Relaxed structures: Amm2 BaTiO3(100) on P-6m2 InSe(0001)

5 cells of BaTiO3(100) on 6 of InSe(0001), with [011] along [11-20]; the film is strained by +4.2% and +0.3% in the plane and −1.2% along its normal. The learned potential PET-MAD placed the film on the substrate, for up to three pairs of terminations. DFT then relaxed up to 6 Å on each side of the interface, with the rest of the substrate held and the rest of the film rigid, and the same atoms of each slab alone.

The interface (25 Ba, 48 In, 75 O, 48 Se and 25 Ti atoms), relaxed in r2SCAN+rVV10:
221
Lattice="4.026 0 0 0 20.9196 0 0 0 64.8" pbc="T T F"
Se 0.005 0.007 6.613
Se 2.018 3.493 6.613
Se 0.005 6.98 6.613
Se 2.018 10.467 6.613
Se 0.005 13.953 6.613
Se 2.018 17.44 6.613
In 0.005 2.331 7.884
In 2.018 5.817 7.884
In 0.005 9.304 7.884
In 2.018 12.79 7.884
In 0.005 16.277 7.884
In 2.018 19.764 7.884
In 0 2.324 10.674
In 2.013 5.811 10.674
In 0 9.298 10.674
In 2.013 12.784 10.674
In 0 16.271 10.674
In 2.013 19.757 10.674
Se 0 0 11.942
Se 2.013 3.487 11.942
Se 0 6.973 11.942
Se 2.013 10.46 11.942
Se 0 13.946 11.942
Se 2.013 17.433 11.942
Se 2.013 1.162 15.063
Se 0 4.649 15.063
Se 2.013 8.135 15.063
Se 0 11.622 15.063
Se 2.013 15.109 15.063
Se 0 18.595 15.063
In 0 0 16.331
In 2.013 3.487 16.331
In 0 6.973 16.331
In 2.013 10.46 16.331
In 0 13.946 16.331
In 2.013 17.433 16.331
In 0 0 19.119
In 2.013 3.487 19.119
In 0 6.973 19.119
In 2.013 10.46 19.119
In 0 13.946 19.119
In 2.013 17.433 19.119
Se 2.013 1.162 20.387
Se 0 4.649 20.387
Se 2.013 8.135 20.387
Se 0 11.622 20.387
Se 2.013 15.109 20.387
Se 0 18.595 20.387
Se 0 0 23.509
Se 2.013 3.487 23.509
Se 0 6.973 23.509
Se 2.013 10.46 23.509
Se 0 13.946 23.509
Se 2.013 17.433 23.509
In 0 2.324 24.776
In 2.013 5.811 24.776
In 0 9.298 24.776
In 2.013 12.784 24.776
In 0 16.271 24.776
In 2.013 19.757 24.776
In 0 2.324 27.564
In 2.013 5.811 27.564
In 0 9.298 27.564
In 2.013 12.784 27.564
In 0 16.271 27.564
In 2.013 19.757 27.564
Se 0 0 28.832
Se 2.013 3.487 28.832
Se 0 6.973 28.832
Se 2.013 10.46 28.832
Se 0 13.946 28.832
Se 2.013 17.433 28.832
Se 2.013 1.162 31.954
Se 0 4.649 31.954
Se 2.013 8.135 31.954
Se 0 11.622 31.954
Se 2.013 15.109 31.954
Se 0 18.595 31.954
In 4.024 0.005 33.216
In 2.014 3.486 33.222
In 4.026 6.968 33.212
In 2.013 10.453 33.208
In 0 13.952 33.209
In 2.014 17.438 33.216
In 4.024 0.04 36.001
In 2.01 3.471 36.011
In 0.012 6.956 36.001
In 2.003 10.411 35.991
In 0.015 13.978 35.997
In 2.01 17.441 36.002
Se 4.016 11.622 37.203
Se 4.024 18.608 37.249
Se 2.006 1.163 37.326
Se 0.001 4.638 37.287
Se 2.022 8.113 37.306
Se 2.027 15.124 37.295
O 2.421 1.072 40.572
Ba 0.34 2.999 40.613
O 2.399 5.258 40.557
Ba 0.33 7.176 40.598
O 2.411 9.446 40.572
Ba 0.342 11.371 40.647
O 2.409 13.622 40.569
Ba 0.331 15.551 40.605
O 2.401 17.808 40.564
Ba 0.338 19.737 40.626
Ti 2.32 0.867 42.436
O 2.377 3.196 42.44
Ti 2.32 5.053 42.421
O 2.376 7.366 42.438
Ti 2.321 9.222 42.429
Ti 2.321 13.425 42.432
O 2.374 15.744 42.442
Ti 2.321 17.598 42.424
O 2.378 19.93 42.45
O 0.405 1.017 42.463
O 0.395 5.198 42.451
O 0.4 9.368 42.465
O 2.377 11.568 42.46
O 0.399 13.575 42.462
O 0.394 17.749 42.458
O 2.41 1.065 44.448
O 2.404 5.245 44.445
O 2.408 9.425 44.447
O 2.404 17.797 44.447
Ba 0.341 3.03 44.452
Ba 0.34 7.207 44.452
Ba 0.34 11.392 44.456
O 2.407 13.62 44.45
Ba 0.34 15.579 44.454
Ba 0.34 19.756 44.455
Ti 2.308 0.853 46.387
O 0.411 1.032 46.39
O 2.381 3.23 46.39
Ti 2.308 5.036 46.387
O 0.411 5.215 46.39
O 2.381 7.414 46.39
Ti 2.308 9.22 46.387
O 0.411 9.399 46.39
O 2.381 11.598 46.39
Ti 2.308 13.404 46.387
O 0.411 13.583 46.39
O 2.381 15.782 46.39
Ti 2.308 17.588 46.387
O 0.411 17.767 46.39
O 2.381 19.965 46.39
O 2.406 1.063 48.353
Ba 0.338 3.022 48.351
O 2.406 5.247 48.353
Ba 0.338 7.206 48.351
O 2.406 9.431 48.353
Ba 0.338 11.39 48.351
O 2.406 13.615 48.353
Ba 0.338 15.574 48.351
O 2.406 17.799 48.353
Ba 0.338 19.758 48.351
Ti 2.308 0.853 50.311
O 0.411 1.032 50.314
O 2.381 3.23 50.314
Ti 2.308 5.036 50.311
O 0.411 5.215 50.314
O 2.381 7.414 50.314
Ti 2.308 9.22 50.311
O 0.411 9.399 50.314
O 2.381 11.598 50.314
Ti 2.308 13.404 50.311
O 0.411 13.583 50.314
O 2.381 15.782 50.314
Ti 2.308 17.588 50.311
O 0.411 17.767 50.314
O 2.381 19.965 50.314
O 2.406 1.063 52.277
Ba 0.338 3.022 52.275
O 2.406 5.247 52.277
Ba 0.338 7.206 52.275
O 2.406 9.431 52.277
Ba 0.338 11.39 52.275
O 2.406 13.615 52.277
Ba 0.338 15.574 52.275
O 2.406 17.799 52.277
Ba 0.338 19.758 52.275
Ti 2.283 0.852 54.211
O 0.431 1.038 54.231
O 2.383 3.231 54.227
Ti 2.283 5.036 54.211
O 0.431 5.222 54.231
O 2.383 7.415 54.227
Ti 2.283 9.22 54.211
O 0.431 9.406 54.231
O 2.383 11.599 54.227
Ti 2.283 13.404 54.211
O 0.431 13.59 54.231
O 2.383 15.783 54.227
Ti 2.283 17.588 54.211
O 0.431 17.773 54.231
O 2.383 19.966 54.227
O 2.414 1.064 56.189
O 2.414 5.248 56.189
O 2.414 9.432 56.189
O 2.414 13.616 56.189
O 2.414 17.8 56.189
Ba 0.339 3.038 56.289
Ba 0.339 7.222 56.289
Ba 0.339 11.406 56.289
Ba 0.339 15.59 56.289
Ba 0.339 19.774 56.289
Ti 2.293 0.868 58.044
Ti 2.293 5.052 58.044
Ti 2.293 9.236 58.044
Ti 2.293 13.419 58.044
Ti 2.293 17.603 58.044
O 2.41 3.288 58.133
O 2.41 7.472 58.133
O 2.41 11.656 58.133
O 2.41 15.84 58.133
O 2.41 20.024 58.133
O 0.473 1.08 58.183
O 0.473 5.264 58.183
O 0.473 9.448 58.183
O 0.473 13.632 58.183
O 0.473 17.816 58.183

The strained slab of Amm2 BaTiO3(100) alone (25 Ba, 75 O and 25 Ti atoms), relaxed in r2SCAN+rVV10:
125
Lattice="4.026 0 0 0 20.9196 0 0 0 30.72" pbc="T T F"
O 2.408 1.081 6.547
O 2.407 5.265 6.547
O 2.406 9.448 6.547
O 2.407 13.633 6.547
O 2.407 17.817 6.547
Ba 0.337 2.998 6.615
Ba 0.338 7.183 6.615
Ba 0.337 11.366 6.615
Ba 0.336 15.551 6.615
Ba 0.337 19.735 6.615
Ti 2.32 0.87 8.416
O 0.399 1.019 8.441
O 2.377 3.198 8.427
Ti 2.322 5.054 8.415
O 0.398 5.202 8.441
O 2.377 7.381 8.428
Ti 2.323 9.237 8.416
O 0.397 9.386 8.441
O 2.376 11.565 8.427
Ti 2.321 13.421 8.415
O 0.398 13.57 8.441
O 2.376 15.749 8.428
Ti 2.321 17.606 8.416
O 0.398 17.754 8.441
O 2.376 19.933 8.428
O 2.406 1.067 10.424
Ba 0.34 3.028 10.446
O 2.406 5.25 10.424
Ba 0.341 7.211 10.446
O 2.406 9.434 10.424
Ba 0.34 11.396 10.446
O 2.406 13.618 10.424
Ba 0.34 15.579 10.446
O 2.406 17.802 10.424
Ba 0.34 19.763 10.446
Ti 2.308 0.856 12.373
O 0.411 1.035 12.376
O 2.381 3.234 12.376
Ti 2.308 5.04 12.373
O 0.411 5.219 12.376
O 2.381 7.418 12.376
Ti 2.308 9.224 12.373
O 0.411 9.403 12.376
O 2.381 11.601 12.376
Ti 2.308 13.408 12.373
O 0.411 13.587 12.376
O 2.381 15.785 12.376
Ti 2.308 17.592 12.373
O 0.411 17.771 12.376
O 2.381 19.969 12.376
O 2.407 1.067 14.339
Ba 0.338 3.026 14.337
O 2.407 5.251 14.339
Ba 0.338 7.21 14.337
O 2.407 9.435 14.339
Ba 0.338 11.394 14.337
O 2.407 13.619 14.339
Ba 0.338 15.578 14.337
O 2.407 17.802 14.339
Ba 0.338 19.762 14.337
Ti 2.308 0.856 16.297
O 0.411 1.035 16.3
O 2.381 3.234 16.3
Ti 2.308 5.04 16.297
O 0.411 5.219 16.3
O 2.381 7.418 16.3
Ti 2.308 9.224 16.297
O 0.411 9.403 16.3
O 2.381 11.601 16.3
Ti 2.308 13.408 16.297
O 0.411 13.587 16.3
O 2.381 15.785 16.3
Ti 2.308 17.592 16.297
O 0.411 17.771 16.3
O 2.381 19.969 16.3
O 2.407 1.067 18.263
Ba 0.338 3.026 18.261
O 2.407 5.251 18.263
Ba 0.338 7.21 18.261
O 2.407 9.435 18.263
Ba 0.338 11.394 18.261
O 2.407 13.619 18.263
Ba 0.338 15.578 18.261
O 2.407 17.802 18.263
Ba 0.338 19.762 18.261
Ti 2.283 0.856 20.197
O 0.431 1.042 20.217
O 2.383 3.235 20.212
Ti 2.283 5.04 20.197
O 0.431 5.226 20.217
O 2.383 7.419 20.212
Ti 2.283 9.224 20.197
O 0.431 9.409 20.217
O 2.383 11.602 20.212
Ti 2.283 13.408 20.197
O 0.431 13.593 20.217
O 2.383 15.786 20.212
Ti 2.283 17.591 20.197
O 0.431 17.777 20.217
O 2.383 19.97 20.212
O 2.414 1.068 22.175
O 2.414 5.252 22.175
O 2.414 9.436 22.175
O 2.414 13.62 22.175
O 2.414 17.803 22.175
Ba 0.339 3.042 22.275
Ba 0.339 7.226 22.275
Ba 0.339 11.41 22.275
Ba 0.339 15.594 22.275
Ba 0.339 19.778 22.275
Ti 2.293 0.872 24.03
Ti 2.293 5.055 24.03
Ti 2.293 9.239 24.03
Ti 2.293 13.423 24.03
Ti 2.293 17.607 24.03
O 2.41 3.292 24.119
O 2.41 7.476 24.119
O 2.41 11.66 24.119
O 2.41 15.844 24.119
O 2.41 20.028 24.119
O 0.474 1.084 24.169
O 0.474 5.268 24.169
O 0.474 9.452 24.169
O 0.474 13.636 24.169
O 0.474 17.819 24.169

The strained slab of Amm2 BaTiO3(100) alone (25 Ba, 75 O and 25 Ti atoms), relaxed in r2SCAN+rVV10:
125
Lattice="4.026 0 0 0 20.9196 0 0 0 30.72" pbc="T T F"
O 1.854 1.916 6.565
O 3.795 4.123 6.61
O 1.854 6.1 6.565
O 3.795 8.307 6.61
O 1.854 10.284 6.565
O 3.795 12.491 6.61
O 1.854 14.468 6.565
O 3.795 16.674 6.61
O 1.854 18.652 6.565
O 3.795 20.858 6.61
Ti 3.674 1.704 6.696
Ti 3.674 5.888 6.696
Ti 3.674 10.072 6.696
Ti 3.674 14.256 6.696
Ti 3.674 18.44 6.696
Ba 1.723 3.876 8.448
Ba 1.723 8.06 8.448
Ba 1.723 12.244 8.448
Ba 1.723 16.428 8.448
Ba 1.723 20.612 8.448
O 3.798 1.898 8.545
O 3.798 6.082 8.545
O 3.798 10.266 8.545
O 3.798 14.45 8.545
O 3.798 18.634 8.545
Ti 3.665 1.686 10.524
O 1.807 1.866 10.505
O 3.763 4.06 10.508
Ti 3.665 5.87 10.524
O 1.807 6.05 10.505
O 3.763 8.244 10.508
Ti 3.665 10.053 10.524
O 1.807 10.234 10.505
O 3.763 12.428 10.508
Ti 3.665 14.237 10.524
O 1.807 14.418 10.505
O 3.763 16.612 10.508
Ti 3.665 18.421 10.524
O 1.807 18.602 10.505
O 3.763 20.796 10.508
O 3.787 1.897 12.461
Ba 1.718 3.856 12.459
O 3.787 6.081 12.461
Ba 1.718 8.04 12.459
O 3.787 10.265 12.461
Ba 1.718 12.224 12.459
O 3.787 14.449 12.461
Ba 1.718 16.408 12.459
O 3.787 18.633 12.461
Ba 1.718 20.592 12.459
Ti 3.688 1.686 14.419
O 1.792 1.865 14.422
O 3.762 4.064 14.422
Ti 3.688 5.87 14.419
O 1.792 6.049 14.422
O 3.762 8.248 14.422
Ti 3.688 10.054 14.419
O 1.792 10.233 14.422
O 3.762 12.432 14.422
Ti 3.688 14.238 14.419
O 1.792 14.417 14.422
O 3.762 16.616 14.422
Ti 3.688 18.422 14.419
O 1.792 18.601 14.422
O 3.762 20.799 14.422
O 3.787 1.897 16.385
Ba 1.718 3.856 16.383
O 3.787 6.081 16.385
Ba 1.718 8.04 16.383
O 3.787 10.265 16.385
Ba 1.718 12.224 16.383
O 3.787 14.449 16.385
Ba 1.718 16.408 16.383
O 3.787 18.633 16.385
Ba 1.718 20.592 16.383
Ti 3.688 1.686 18.343
O 1.792 1.865 18.346
O 3.762 4.064 18.346
Ti 3.688 5.87 18.343
O 1.792 6.049 18.346
O 3.762 8.248 18.346
Ti 3.688 10.054 18.343
O 1.792 10.233 18.346
O 3.762 12.432 18.346
Ti 3.688 14.238 18.343
O 1.792 14.417 18.346
O 3.762 16.616 18.346
Ti 3.688 18.422 18.343
O 1.792 18.601 18.346
O 3.762 20.799 18.346
O 3.788 1.901 20.291
Ba 1.72 3.855 20.281
O 3.788 6.085 20.291
Ba 1.72 8.039 20.281
O 3.788 10.269 20.291
Ba 1.72 12.223 20.281
O 3.788 14.453 20.291
Ba 1.72 16.407 20.281
O 3.788 18.637 20.291
Ba 1.72 20.591 20.281
Ti 3.703 1.701 22.3
O 1.778 1.851 22.277
O 3.757 4.029 22.294
Ti 3.703 5.885 22.3
O 1.778 6.035 22.277
O 3.757 8.213 22.294
Ti 3.703 10.069 22.3
O 1.778 10.219 22.277
O 3.757 12.396 22.294
Ti 3.703 14.253 22.3
O 1.778 14.403 22.277
O 3.757 16.58 22.294
Ti 3.703 18.437 22.3
O 1.778 18.587 22.277
O 3.757 20.764 22.294
Ba 1.719 3.827 24.103
Ba 1.719 8.011 24.103
Ba 1.719 12.195 24.103
Ba 1.719 16.379 24.103
Ba 1.719 20.563 24.103
O 3.789 1.92 24.167
O 3.789 6.104 24.167
O 3.789 10.288 24.167
O 3.789 14.472 24.167
O 3.789 18.656 24.167
